Relaxed point defects in Sn3O4 (P21/c)

Each is one defect in a periodic cell, named by the atoms that it adds and removes. Nearby atoms may have rearranged, and its site needn't be the most stable one. Unless it was free, the lattice is the bulk crystal's, which may come from another functional.

One interstitial Sn atom (O32Sn25, charge -3, atomic moments summing to 0.6 μB), loosely relaxed in r2SCAN+rVV10:
57
Lattice="0 9.6864 0 8.0588 4.8432 -5.1466 -8.1793 4.8432 -6.3541" pbc="T T T"
O -1.074 17.922 -10.257
O -1.146 13.061 -10.134
O 0.604 15.547 -9.856
O 0.52 10.609 -9.816
Sn 2.521 14.906 -9.265
Sn -4.189 7.054 -8.667
Sn -0.303 7.239 -8.604
O -2.111 11.17 -8.636
Sn -0.242 12.072 -8.587
O 1.655 13.019 -8.592
O 1.575 8.184 -8.478
O -2.032 15.878 -8.534
Sn -3.018 9.636 -7.459
Sn -5.555 12.112 -7.401
Sn -2.815 14.339 -7.4
O -1.052 8.676 -7.304
O -0.914 13.478 -7.272
O 0.629 6.253 -6.993
O 0.657 11.111 -7.005
Sn 5.259 14.516 -7.001
Sn 5.316 9.634 -6.94
Sn 2.53 12.092 -6.882
Sn 2.493 7.247 -6.817
Sn -8.133 9.525 -6.356
Sn -5.944 7.578 -6.32
O -6.425 13.593 -6.19
O -4.883 9.567 -6.01
O -2.022 10.576 -5.828
Sn -0.082 4.816 -5.708
O -1.981 5.634 -5.713
O 1.655 8.733 -5.66
Sn -0.16 9.679 -5.737
O 1.807 13.63 -5.659
O 6.075 5.749 -5.242
O 6.217 10.517 -5.246
Sn 7.959 4.838 -5.144
Sn 5.341 12.351 -4.79
Sn -2.78 7.242 -4.662
Sn -2.717 12.135 -4.644
Sn -5.609 4.844 -4.494
O -0.912 8.231 -4.458
O -0.811 13.019 -4.485
O 0.739 5.834 -4.131
O 0.769 10.655 -4.147
Sn 5.228 7.201 -4.008
Sn 2.638 9.657 -4.009
Sn 2.585 4.855 -3.882
O -1.861 11.146 -3.003
O -1.939 6.355 -2.934
Sn -0.064 7.265 -2.857
Sn 0.011 2.38 -2.822
O 1.789 8.207 -2.78
O 1.804 3.385 -2.699
O -0.948 3.804 -1.685
O -0.878 8.709 -1.628
O 0.775 6.29 -1.271
O 0.703 1.423 -1.183

One interstitial O atom (O33Sn24, charge +2), loosely relaxed in r2SCAN+rVV10:
57
Lattice="0 9.6864 0 8.0588 4.8432 -5.1466 -8.1793 4.8432 -6.3541" pbc="T T T"
O -0.905 13.125 -10.265
O -0.887 17.963 -10.227
O 0.781 10.739 -9.923
O 0.776 15.529 -9.895
O -1.914 11.208 -8.822
O -1.954 16.023 -8.826
Sn -0.071 12.134 -8.662
Sn -0.088 16.939 -8.63
O 1.746 8.202 -8.445
O 1.785 13.09 -8.446
Sn -2.743 9.683 -7.696
Sn -2.756 14.504 -7.712
Sn -5.512 7.283 -7.355
Sn -5.526 12.099 -7.352
O -0.918 13.548 -7.404
O -0.945 8.629 -7.312
O 0.748 11.146 -7.056
O 0.698 6.278 -6.992
Sn 5.361 9.657 -7.007
Sn 5.411 14.516 -7.024
Sn 2.557 7.257 -6.744
Sn 2.608 12.111 -6.743
Sn -8.147 4.865 -6.349
O -6.346 8.814 -6.282
O -6.279 13.635 -6.202
O -1.968 5.72 -5.951
O -1.943 10.599 -5.952
Sn -0.056 9.737 -5.801
Sn -0.059 14.485 -5.783
O 1.771 8.782 -5.592
O 1.787 13.611 -5.577
O -4.105 8.095 -5.356
O 6.209 5.75 -5.312
O 6.193 10.626 -5.333
Sn -2.484 7.212 -4.785
Sn -2.723 12.042 -4.712
Sn -5.473 9.587 -4.585
Sn -5.477 4.838 -4.468
O -0.874 8.34 -4.454
O -0.913 13.101 -4.513
Sn 5.428 7.279 -4.169
O 0.764 10.712 -4.171
Sn 5.425 12.167 -4.177
O 0.678 5.833 -4.137
Sn 2.589 4.905 -3.882
Sn 2.608 9.715 -3.894
O -1.967 6.438 -3.013
O -1.854 11.19 -3.026
Sn -0.007 2.45 -2.892
Sn -0.005 7.286 -2.846
O 1.879 3.331 -2.734
O 1.86 8.169 -2.728
O -0.816 3.888 -1.653
O -0.805 8.694 -1.596
O 0.834 1.443 -1.274
O 0.809 6.293 -1.256
Sn -0.019 4.879 -0.014

One interstitial O atom (O33Sn24, charge +4), loosely relaxed in r2SCAN+rVV10:
57
Lattice="0 9.6864 0 8.0588 4.8432 -5.1466 -8.1793 4.8432 -6.3541" pbc="T T T"
O -0.879 13.037 -10.295
O -0.944 17.933 -10.245
O 0.822 10.638 -9.931
O 0.609 15.538 -9.819
Sn 2.465 14.666 -9.465
O -1.938 11.131 -8.828
O -2.064 16.076 -8.762
Sn -0.049 12.044 -8.674
Sn -0.17 7.291 -8.581
O 1.812 12.978 -8.488
O 1.729 8.198 -8.449
Sn -2.688 14.37 -7.786
Sn -2.812 9.726 -7.612
Sn -5.544 12.037 -7.462
O -0.834 13.494 -7.457
O -1.02 8.665 -7.303
Sn -5.679 7.419 -7.178
Sn 5.378 14.508 -7.06
O 0.718 6.27 -7.02
Sn 5.339 9.616 -6.994
O 0.706 11.108 -7.007
Sn 2.592 12.046 -6.759
Sn 2.546 7.284 -6.708
O -6.27 13.569 -6.27
O -6.301 8.965 -6.141
O -1.904 5.582 -6.015
O -2.015 10.645 -5.901
Sn -0.137 9.731 -5.753
Sn -0.012 14.438 -5.815
O -4.469 6.605 -5.708
O 1.689 8.772 -5.561
O 1.834 13.58 -5.576
O 6.226 5.733 -5.354
O 6.137 10.623 -5.319
Sn 7.999 9.753 -5.116
Sn -2.609 7.028 -4.901
Sn -2.737 12.157 -4.718
Sn -5.485 4.71 -4.572
O -1.07 8.275 -4.522
O -0.871 13.075 -4.513
O 0.695 5.808 -4.156
Sn 5.44 7.23 -4.187
O 0.669 10.633 -4.069
Sn 5.365 12.14 -4.148
Sn 2.592 4.882 -3.878
Sn 2.544 9.7 -3.883
O -2.026 6.34 -3.091
O -1.961 11.279 -2.999
Sn -0.045 2.43 -2.858
Sn -0.084 7.244 -2.901
O 1.812 8.123 -2.777
O 1.924 3.276 -2.661
O -0.811 8.713 -1.681
O -0.797 3.889 -1.623
O 0.757 6.29 -1.264
O 0.877 1.433 -1.206
Sn 0.004 9.629 -0.016

One interstitial O atom (O33Sn24, charge -2), loosely relaxed in r2SCAN+rVV10:
57
Lattice="0 9.6864 0 8.0588 4.8432 -5.1466 -8.1793 4.8432 -6.3541" pbc="T T T"
O -0.879 13.078 -10.248
O -0.942 17.963 -10.218
O 0.686 15.484 -9.895
O 0.698 10.699 -9.842
O -1.959 11.224 -8.764
O -1.999 16.084 -8.683
Sn -0.101 12.141 -8.589
Sn -0.099 16.944 -8.628
O 1.761 8.109 -8.5
O 1.785 13.019 -8.476
Sn -5.387 7.318 -7.57
Sn -2.729 9.699 -7.593
Sn -2.914 14.586 -7.47
O -0.87 8.73 -7.359
Sn -5.547 12.122 -7.306
O -0.9 13.543 -7.337
O 0.723 6.269 -7.013
O 0.715 11.156 -6.961
Sn 5.397 14.51 -6.982
Sn 5.319 9.723 -6.926
Sn 2.567 7.274 -6.779
Sn 2.598 12.078 -6.772
Sn -8.136 4.876 -6.327
O -6.261 8.756 -6.244
O -4.494 6.002 -6.116
O -6.346 13.58 -6.103
O -1.921 10.614 -5.867
O -1.878 5.771 -5.842
Sn -0.061 14.523 -5.761
Sn -0.064 9.689 -5.722
O 1.812 8.819 -5.602
O 1.826 13.654 -5.64
O 6.227 5.772 -5.287
O 6.216 10.605 -5.224
Sn -2.722 12.167 -4.767
Sn -2.791 7.26 -4.735
O -0.848 8.267 -4.472
Sn -5.495 9.685 -4.517
O -0.872 13.102 -4.481
Sn -5.438 4.993 -4.44
O 0.77 5.904 -4.19
Sn 5.427 7.308 -4.133
O 0.736 10.676 -4.092
Sn 5.384 12.118 -4.062
Sn 2.583 4.889 -3.898
Sn 2.606 9.729 -3.845
O -1.909 6.362 -2.978
O -1.956 11.225 -3.016
Sn -0.041 7.275 -2.88
Sn -0.085 2.424 -2.839
O 1.6 3.517 -2.786
O 1.843 8.175 -2.704
O -0.919 3.822 -1.557
O -0.784 8.738 -1.612
O 0.859 1.455 -1.263
O 0.776 6.274 -1.27
Sn 0.026 4.81 -0.02

One interstitial O atom (O33Sn24, charge +1, atomic moments summing to 0.8 μB), loosely relaxed in r2SCAN+rVV10:
57
Lattice="0 9.6864 0 8.0588 4.8432 -5.1466 -8.1793 4.8432 -6.3541" pbc="T T T"
O -0.904 13.119 -10.269
O -0.884 17.956 -10.245
O 0.74 10.719 -9.907
O 0.749 15.515 -9.892
O -1.933 11.227 -8.807
O -1.951 16.046 -8.813
Sn -0.082 12.133 -8.659
Sn -0.081 16.948 -8.639
O 1.764 8.197 -8.474
O 1.785 13.058 -8.456
Sn -2.741 9.678 -7.685
Sn -2.756 14.494 -7.727
Sn -5.493 7.244 -7.386
O -0.893 13.56 -7.406
O -0.919 8.646 -7.328
Sn -5.512 12.105 -7.343
O 0.7 6.291 -6.997
Sn 5.357 9.653 -6.986
O 0.74 11.149 -7.046
Sn 5.404 14.522 -7.023
Sn 2.566 7.256 -6.764
Sn 2.602 12.108 -6.743
Sn -8.159 4.872 -6.361
O -6.33 8.803 -6.288
O -6.291 13.652 -6.218
O -1.974 5.706 -5.94
O -1.935 10.586 -5.935
Sn -0.052 9.728 -5.798
Sn -0.056 14.495 -5.786
O 1.788 8.79 -5.616
O 1.807 13.64 -5.605
O 6.186 5.731 -5.298
O 6.196 10.614 -5.314
O -4.043 8.164 -5.23
Sn -2.477 7.195 -4.757
Sn -2.719 12.065 -4.74
Sn -5.484 9.57 -4.58
Sn -5.488 4.866 -4.492
O -0.851 8.313 -4.465
O -0.888 13.091 -4.524
Sn 5.416 7.285 -4.17
O 0.748 10.689 -4.159
Sn 5.423 12.164 -4.166
O 0.684 5.837 -4.141
Sn 2.584 4.896 -3.872
Sn 2.607 9.719 -3.898
O -1.949 6.423 -2.99
O -1.885 11.212 -3.02
Sn -0.022 2.443 -2.889
O 1.841 3.336 -2.755
Sn 0.005 7.287 -2.846
O 1.869 8.165 -2.736
O -0.827 3.893 -1.654
O -0.805 8.705 -1.618
O 0.787 1.455 -1.274
O 0.806 6.298 -1.254
Sn -0.003 4.865 -0.019

One interstitial O atom (O33Sn24, charge +3, atomic moments summing to 0.8 μB), loosely relaxed in r2SCAN+rVV10:
57
Lattice="0 9.6864 0 8.0588 4.8432 -5.1466 -8.1793 4.8432 -6.3541" pbc="T T T"
O -0.885 13.046 -10.282
O -0.936 17.935 -10.248
O 0.803 10.66 -9.935
O 0.611 15.528 -9.824
Sn 2.471 14.652 -9.478
O -1.941 11.136 -8.816
O -2.056 16.077 -8.77
Sn -0.056 12.052 -8.665
Sn -0.171 7.283 -8.591
O 1.717 8.195 -8.458
O 1.809 12.969 -8.483
Sn -2.698 14.384 -7.772
Sn -2.812 9.714 -7.616
Sn -5.549 12.035 -7.425
O -0.838 13.498 -7.446
O -1.012 8.659 -7.307
Sn -5.672 7.429 -7.211
O 0.717 6.261 -7.025
Sn 5.341 9.606 -6.994
O 0.704 11.103 -7.005
Sn 5.378 14.519 -7.043
Sn 2.594 12.037 -6.751
Sn 2.539 7.279 -6.732
O -6.273 13.593 -6.258
O -6.315 8.954 -6.156
O -1.892 5.598 -6.002
O -2.015 10.623 -5.897
Sn -0.141 9.719 -5.755
Sn -0.006 14.439 -5.812
O -4.458 6.647 -5.749
O 1.68 8.749 -5.565
O 1.843 13.588 -5.582
O 6.235 5.745 -5.34
O 6.129 10.6 -5.313
Sn 7.992 9.747 -5.115
Sn -2.62 7.029 -4.886
Sn -2.73 12.165 -4.728
Sn -5.488 4.752 -4.553
O -1.068 8.265 -4.515
O -0.845 13.066 -4.518
O 0.691 5.807 -4.154
Sn 5.432 7.24 -4.175
Sn 5.361 12.148 -4.161
O 0.671 10.618 -4.076
Sn 2.603 4.897 -3.885
Sn 2.551 9.68 -3.884
O -2.023 6.341 -3.079
O -1.948 11.269 -3.004
Sn -0.04 2.42 -2.867
Sn -0.082 7.244 -2.894
O 1.808 8.113 -2.765
O 1.92 3.28 -2.687
O -0.809 8.718 -1.676
O -0.796 3.874 -1.623
O 0.739 6.292 -1.256
O 0.885 1.432 -1.218
Sn 0.007 9.636 -0.01

One interstitial O atom (O33Sn24, charge -1, atomic moments summing to 0.8 μB), loosely relaxed in r2SCAN+rVV10:
57
Lattice="0 9.6864 0 8.0588 4.8432 -5.1466 -8.1793 4.8432 -6.3541" pbc="T T T"
Sn -0.098 9.706 -11.47
Sn -0.127 14.525 -11.492
O -0.888 13.074 -10.242
O -0.945 17.954 -10.222
O 0.709 10.697 -9.859
O 0.668 15.491 -9.866
O -1.959 11.205 -8.756
O -2.011 16.098 -8.694
Sn -0.105 7.271 -8.615
Sn -0.096 12.127 -8.592
O 1.756 8.141 -8.493
O 1.793 13.004 -8.474
Sn -2.737 9.682 -7.589
Sn -5.518 7.357 -7.463
Sn -2.857 14.559 -7.516
O -0.88 8.727 -7.353
Sn -5.54 12.105 -7.31
O -0.884 13.549 -7.345
O 0.723 6.288 -7
Sn 5.344 9.705 -6.974
O 0.718 11.148 -6.966
Sn 5.392 14.519 -6.991
Sn 2.574 7.288 -6.778
Sn 2.593 12.081 -6.752
O -4.563 6.075 -6.227
O -6.288 8.791 -6.209
O -6.353 13.575 -6.127
O -1.93 10.596 -5.868
Sn -0.062 4.85 -5.754
O -1.903 5.756 -5.845
Sn -0.059 9.691 -5.725
O 1.823 8.827 -5.596
O 1.823 13.655 -5.63
O 6.219 5.773 -5.287
O 6.183 10.591 -5.237
Sn -2.716 12.162 -4.769
Sn -2.747 7.291 -4.734
Sn -5.444 4.953 -4.496
O -0.82 8.252 -4.48
Sn -5.509 9.715 -4.462
O -0.857 13.101 -4.483
O 0.769 5.865 -4.151
Sn 5.419 7.298 -4.12
O 0.74 10.676 -4.092
Sn 5.381 12.123 -4.087
Sn 2.609 4.896 -3.914
Sn 2.605 9.717 -3.842
O -1.898 6.375 -2.982
O -1.945 11.231 -3.017
Sn -0.075 2.425 -2.855
Sn -0.029 7.272 -2.868
O 1.711 3.435 -2.778
O 1.852 8.16 -2.704
O -0.869 3.84 -1.575
O -0.785 8.744 -1.617
O 0.846 1.459 -1.256
O 0.776 6.274 -1.25

Sn in place of one O atom (O31Sn25, charge +2), loosely relaxed in r2SCAN+rVV10:
56
Lattice="0 9.6864 0 8.0588 4.8432 -5.1466 -8.1793 4.8432 -6.3541" pbc="T T T"
O -0.777 13.055 -10.34
O -0.949 17.923 -10.236
O 0.681 10.623 -9.862
O 0.688 15.511 -9.881
Sn 2.476 14.954 -8.905
O -1.952 11.248 -8.81
O -2.003 16.06 -8.754
Sn -0.031 12.11 -8.656
Sn -0.161 7.313 -8.592
O 1.73 8.168 -8.471
O 1.875 12.973 -8.532
Sn -5.49 6.617 -7.933
Sn -2.709 14.42 -7.686
Sn -2.706 9.816 -7.616
Sn -5.505 12.124 -7.385
O -0.815 13.558 -7.44
O -0.967 8.737 -7.329
O 0.69 6.255 -7.04
Sn 5.279 9.704 -7.014
O 0.709 11.154 -7.001
Sn 5.399 14.458 -7.048
Sn 2.553 7.292 -6.67
Sn 2.588 12.049 -6.706
O -6.3 13.674 -6.263
Sn -4.83 8.621 -6.048
O -1.952 5.669 -5.927
O -1.962 10.686 -5.889
Sn -0.065 14.49 -5.764
Sn -0.125 9.772 -5.713
O 1.649 8.789 -5.632
O 1.825 13.661 -5.642
O 6.145 5.654 -5.29
O 6.091 10.663 -5.295
Sn 7.921 9.813 -5.126
Sn 8.033 14.506 -5.137
Sn -2.624 7.196 -4.804
Sn -2.781 12.173 -4.698
Sn -5.52 4.835 -4.477
O -0.918 8.275 -4.487
O -0.905 13.104 -4.497
Sn 5.455 7.288 -4.242
O 0.714 5.821 -4.148
O 0.732 10.692 -4.094
Sn 5.335 12.168 -4.095
Sn 2.622 9.649 -3.989
Sn 2.583 4.862 -3.865
O -1.964 6.388 -3.044
O -1.961 11.237 -2.995
Sn -0.107 2.465 -2.854
Sn -0.032 7.258 -2.89
O 1.844 8.134 -2.769
O 1.78 3.311 -2.742
O -0.894 3.922 -1.596
O -0.811 8.65 -1.614
O 0.826 6.222 -1.262
O 0.675 1.462 -1.227

Sn in place of one O atom (O31Sn25, charge +4), loosely relaxed in r2SCAN+rVV10:
56
Lattice="0 9.6864 0 8.0588 4.8432 -5.1466 -8.1793 4.8432 -6.3541" pbc="T T T"
O -0.857 13.081 -10.291
O -0.954 17.954 -10.256
O 0.664 10.654 -9.89
O 0.687 15.526 -9.922
O -2.009 11.249 -8.816
O -1.948 16.054 -8.803
Sn 2.27 14.896 -8.702
Sn -0.124 7.338 -8.64
Sn -0.086 12.072 -8.641
O 1.776 8.201 -8.494
O 1.819 12.913 -8.488
Sn -5.476 6.765 -7.942
Sn -2.661 9.75 -7.656
Sn -2.68 14.468 -7.69
O -0.833 13.543 -7.427
O -0.904 8.701 -7.329
Sn -5.57 12.039 -7.27
O 0.895 15.816 -7.207
Sn 5.258 9.694 -7.054
O 0.671 11.12 -6.984
Sn 5.388 14.481 -7.047
Sn 2.726 7.465 -6.734
Sn 2.557 11.983 -6.667
O -6.308 13.682 -6.264
O -1.849 5.75 -5.987
Sn -4.789 8.714 -5.983
O -1.996 10.59 -5.876
Sn -0.028 14.475 -5.772
Sn -0.117 9.747 -5.695
O 1.862 13.661 -5.663
O 1.768 8.83 -5.575
O 6.162 5.733 -5.318
O 6 10.649 -5.303
Sn 8.03 14.526 -5.163
Sn 7.831 9.816 -5.097
Sn -2.577 7.201 -4.814
Sn -2.767 12.162 -4.742
Sn -5.521 4.896 -4.529
O -0.858 8.245 -4.489
O -0.89 13.096 -4.519
O 0.729 5.83 -4.174
Sn 5.409 7.306 -4.241
O 0.713 10.679 -4.08
Sn 5.336 12.197 -4.1
Sn 2.601 4.895 -3.891
Sn 2.504 9.618 -3.809
O -1.97 6.369 -3.056
O -1.972 11.236 -3.019
Sn -0.136 2.477 -2.853
Sn -0.049 7.218 -2.862
O 1.768 3.337 -2.766
O 1.843 8.041 -2.709
O -0.939 3.891 -1.57
O -0.822 8.667 -1.634
O 0.748 1.43 -1.291
O 0.755 6.195 -1.228

Sn in place of one O atom (O31Sn25, charge -2), loosely relaxed in r2SCAN+rVV10:
56
Lattice="0 9.6864 0 8.0588 4.8432 -5.1466 -8.1793 4.8432 -6.3541" pbc="T T T"
O -0.849 17.867 -10.266
O -0.874 13.093 -10.235
O 0.627 10.634 -9.802
O 0.721 15.448 -9.726
Sn 2.639 14.752 -9.194
O -1.977 11.376 -8.681
O -1.959 16.077 -8.703
Sn -0.058 12.166 -8.602
Sn -0.055 16.916 -8.598
O 1.832 8.125 -8.521
O 1.845 12.96 -8.438
Sn -2.623 9.585 -7.896
Sn -5.499 6.587 -7.818
Sn -2.698 14.481 -7.597
Sn -5.491 12.225 -7.465
O -0.772 8.72 -7.43
O -0.791 13.639 -7.372
O 0.69 6.344 -6.885
Sn 5.355 9.699 -6.931
O 0.674 11.177 -6.944
Sn 5.261 14.554 -6.891
Sn 2.612 7.195 -6.745
Sn -5.327 9.098 -6.688
Sn 2.555 12.096 -6.642
Sn -8.043 9.654 -6.406
O -6.278 13.814 -6.277
O -2.011 10.448 -5.965
O -1.972 5.713 -5.825
Sn -0.102 9.654 -5.76
Sn -0.077 4.862 -5.673
O 1.763 8.785 -5.708
O 1.814 13.72 -5.602
O 6.149 5.746 -5.177
O 6.275 10.53 -5.226
Sn 8.009 4.84 -5.122
Sn -2.783 12.001 -4.841
Sn -2.77 7.256 -4.668
O -0.921 12.998 -4.583
Sn -5.542 4.905 -4.452
O -0.879 8.186 -4.529
Sn 5.419 7.37 -4.103
O 0.67 10.582 -4.122
Sn 5.445 12.084 -4.116
O 0.669 5.747 -3.975
Sn 2.641 9.732 -4.02
Sn 2.571 4.834 -3.723
O 1.785 3.071 -2.96
O -2.015 11.159 -3.046
O -1.937 6.4 -2.931
O 1.812 8.212 -2.862
Sn -0.146 12.065 -2.915
Sn -0.073 7.336 -2.849
O -0.886 3.866 -1.719
O -0.912 8.785 -1.63
O 0.614 1.469 -1.229
O 0.711 6.595 -1.145

Sn in place of one O atom (O31Sn25, charge -4), loosely relaxed in r2SCAN+rVV10:
56
Lattice="0 9.6864 0 8.0588 4.8432 -5.1466 -8.1793 4.8432 -6.3541" pbc="T T T"
O -1.061 17.937 -10.296
O -0.89 13.145 -10.101
O 0.835 10.659 -9.995
O 0.619 15.62 -10.022
O -2.053 15.945 -8.834
O -2.033 11.24 -8.677
O 1.685 13.497 -8.675
Sn -0.227 16.953 -8.696
O 1.657 8.11 -8.599
Sn 0.045 12.085 -8.472
Sn -5.441 7.285 -7.46
Sn -2.87 9.76 -7.537
Sn -2.889 14.538 -7.501
O -1.143 8.581 -7.414
Sn -5.608 11.988 -7.429
Sn 3.129 13.075 -7.281
O -1.034 13.591 -7.272
Sn 5.364 9.462 -7.114
O 0.566 6.327 -7.045
Sn 2.52 7.121 -6.886
Sn 2.345 10.507 -6.886
Sn 5.299 14.888 -6.653
O -6.333 8.813 -6.357
Sn -8.113 14.493 -6.363
O -6.381 13.433 -6.211
O -1.903 10.597 -5.852
O -2.004 5.794 -5.799
Sn -0.06 9.491 -5.759
Sn -0.12 4.892 -5.75
O 1.898 13.966 -5.746
O 6.092 10.425 -5.323
O 1.806 8.074 -5.22
O 6.479 6.003 -5.146
Sn 7.997 9.611 -5.144
Sn -5.475 10.007 -4.786
Sn -2.668 12.147 -4.702
Sn -5.396 4.82 -4.578
Sn -2.908 7.268 -4.647
O -1.03 8.214 -4.451
O -0.733 12.997 -4.538
Sn 5.287 11.995 -4.205
O 0.575 5.771 -4.027
Sn 5.446 7.38 -3.988
O 0.747 10.48 -4.019
Sn 2.537 5.02 -3.88
Sn 2.652 9.549 -3.938
O -1.876 11.176 -2.99
O 1.874 3.309 -2.865
O -2.042 6.355 -2.931
Sn 0.045 12.012 -2.902
Sn -0.177 7.303 -2.823
O 1.667 8.194 -2.619
O -0.765 3.753 -1.633
O -0.992 8.766 -1.558
O 0.926 1.384 -1.297
O 0.648 6.247 -1.264

Sn in place of one O atom (O31Sn25, charge +3, atomic moments summing to 0.7 μB), loosely relaxed in r2SCAN+rVV10:
56
Lattice="0 9.6864 0 8.0588 4.8432 -5.1466 -8.1793 4.8432 -6.3541" pbc="T T T"
O -0.81 13.059 -10.326
O -0.954 17.934 -10.249
O 0.665 10.625 -9.867
O 0.669 15.517 -9.903
O -1.984 11.248 -8.813
Sn 2.323 14.933 -8.752
O -1.985 16.068 -8.767
Sn -0.145 7.328 -8.617
Sn -0.065 12.085 -8.649
O 1.757 8.179 -8.491
O 1.835 12.94 -8.506
Sn -5.495 6.699 -7.913
Sn -2.696 14.447 -7.682
Sn -2.675 9.773 -7.638
O -0.824 13.553 -7.44
O -0.922 8.717 -7.324
Sn -5.534 12.085 -7.334
O 0.831 6.158 -7.162
Sn 5.394 14.462 -7.05
Sn 5.264 9.703 -7.041
O 0.685 11.138 -6.986
Sn 2.662 7.404 -6.706
Sn 2.572 12.006 -6.688
O -6.302 13.691 -6.276
O -1.883 5.72 -5.962
Sn -4.803 8.692 -5.996
O -1.974 10.635 -5.885
Sn -0.038 14.478 -5.773
Sn -0.117 9.763 -5.694
O 1.707 8.809 -5.604
O 1.848 13.65 -5.648
O 6.147 5.682 -5.301
O 6.04 10.654 -5.299
Sn 8.026 14.514 -5.151
Sn 7.871 9.813 -5.118
Sn -2.599 7.202 -4.814
Sn -2.771 12.163 -4.724
Sn -5.52 4.865 -4.51
O -0.886 8.261 -4.49
O -0.893 13.095 -4.516
O 0.724 5.829 -4.172
Sn 5.433 7.295 -4.248
O 0.729 10.683 -4.076
Sn 5.329 12.181 -4.095
Sn 2.592 4.875 -3.874
Sn 2.578 9.639 -3.892
O -1.967 6.381 -3.054
O -1.967 11.234 -3.009
Sn -0.123 2.471 -2.855
Sn -0.038 7.238 -2.881
O 1.77 3.328 -2.743
O 1.843 8.09 -2.743
O -0.921 3.912 -1.592
O -0.812 8.658 -1.627
O 0.697 1.461 -1.244
O 0.79 6.208 -1.248

Sn in place of one O atom (O31Sn25, charge +1, atomic moments summing to 0.7 μB), loosely relaxed in r2SCAN+rVV10:
56
Lattice="0 9.6864 0 8.0588 4.8432 -5.1466 -8.1793 4.8432 -6.3541" pbc="T T T"
O -0.895 13.051 -10.272
O -0.928 17.958 -10.223
O 0.683 10.652 -9.87
O 0.683 15.536 -9.789
Sn 2.46 14.974 -8.855
O -1.993 11.22 -8.77
O -2.034 16.112 -8.721
Sn -0.161 7.313 -8.584
Sn -0.089 12.107 -8.645
O 1.821 12.986 -8.556
O 1.728 8.193 -8.454
Sn -5.477 6.642 -7.914
Sn -2.71 14.459 -7.661
Sn -2.761 9.726 -7.637
Sn -5.502 12.165 -7.414
O -0.831 13.58 -7.423
O -0.973 8.724 -7.33
O 0.694 6.289 -6.998
O 0.668 11.146 -7.003
Sn 5.381 14.477 -7.005
Sn 5.391 9.69 -6.928
Sn 2.561 12.041 -6.754
Sn 2.574 7.316 -6.673
Sn -8.038 9.628 -6.37
O -6.282 13.716 -6.271
Sn -5.099 8.78 -6.125
O -1.972 5.695 -5.898
O -2.011 10.624 -5.9
Sn -0.158 9.739 -5.72
O 1.806 13.659 -5.687
Sn -0.086 14.518 -5.748
O 1.668 8.813 -5.637
O 6.165 5.718 -5.284
O 6.318 10.568 -5.255
Sn 8.035 4.841 -5.136
Sn -2.719 7.202 -4.717
Sn -2.789 12.138 -4.721
Sn -5.52 4.853 -4.463
O -0.92 8.252 -4.481
O -0.907 13.069 -4.54
Sn 5.406 7.285 -4.173
Sn 5.439 12.092 -4.188
O 0.734 5.811 -4.139
O 0.724 10.681 -4.131
Sn 2.611 9.683 -3.999
Sn 2.602 4.841 -3.925
O -1.911 6.353 -2.997
O -1.959 11.198 -3.027
Sn -0.103 2.437 -2.899
Sn -0.03 7.267 -2.882
O 1.812 3.262 -2.822
O 1.844 8.187 -2.794
O -0.831 3.868 -1.652
O -0.825 8.675 -1.603
O 0.695 1.427 -1.281
O 0.85 6.31 -1.286

Sn in place of one O atom (O31Sn25, charge -1, atomic moments summing to 0.6 μB), loosely relaxed in r2SCAN+rVV10:
56
Lattice="0 9.6864 0 8.0588 4.8432 -5.1466 -8.1793 4.8432 -6.3541" pbc="T T T"
O -0.87 17.893 -10.258
O -0.891 13.078 -10.247
O 0.655 10.638 -9.827
O 0.698 15.48 -9.721
Sn 2.577 14.84 -9.04
O -1.973 11.324 -8.711
O -1.997 16.098 -8.703
Sn -0.1 7.265 -8.587
Sn -0.067 12.145 -8.621
O 1.787 8.156 -8.498
O 1.831 12.966 -8.444
Sn -5.48 6.57 -7.872
Sn -2.691 9.636 -7.793
Sn -2.704 14.462 -7.637
Sn -5.503 12.19 -7.453
O -0.854 8.736 -7.401
O -0.804 13.629 -7.402
O 0.658 11.174 -6.955
O 0.657 6.363 -6.892
Sn 5.384 9.697 -6.931
Sn 5.324 14.52 -6.942
Sn 2.579 7.238 -6.719
Sn 2.549 12.059 -6.673
Sn -5.307 8.93 -6.424
Sn -8.03 9.641 -6.394
O -6.27 13.768 -6.286
O -2.029 10.501 -5.925
O -1.996 5.683 -5.85
Sn -0.094 4.856 -5.708
O 1.732 8.82 -5.698
Sn -0.13 9.69 -5.744
O 1.805 13.703 -5.646
O 6.153 5.717 -5.21
O 6.295 10.539 -5.229
Sn 8.025 4.842 -5.125
Sn -2.782 12.059 -4.795
Sn -2.753 7.233 -4.681
O -0.905 13.012 -4.58
Sn -5.525 4.883 -4.459
O -0.877 8.202 -4.524
Sn 5.413 7.329 -4.123
O 0.691 10.62 -4.117
Sn 5.448 12.082 -4.147
O 0.691 5.761 -4.04
Sn 2.643 9.726 -4.032
Sn 2.58 4.831 -3.85
O -1.992 11.191 -3.027
O 1.807 3.162 -2.9
O -1.915 6.392 -2.948
Sn -0.044 7.316 -2.874
O 1.847 8.205 -2.851
Sn -0.118 12.097 -2.91
O -0.85 3.883 -1.71
O -0.853 8.761 -1.637
O 0.649 1.464 -1.242
O 0.763 6.491 -1.213
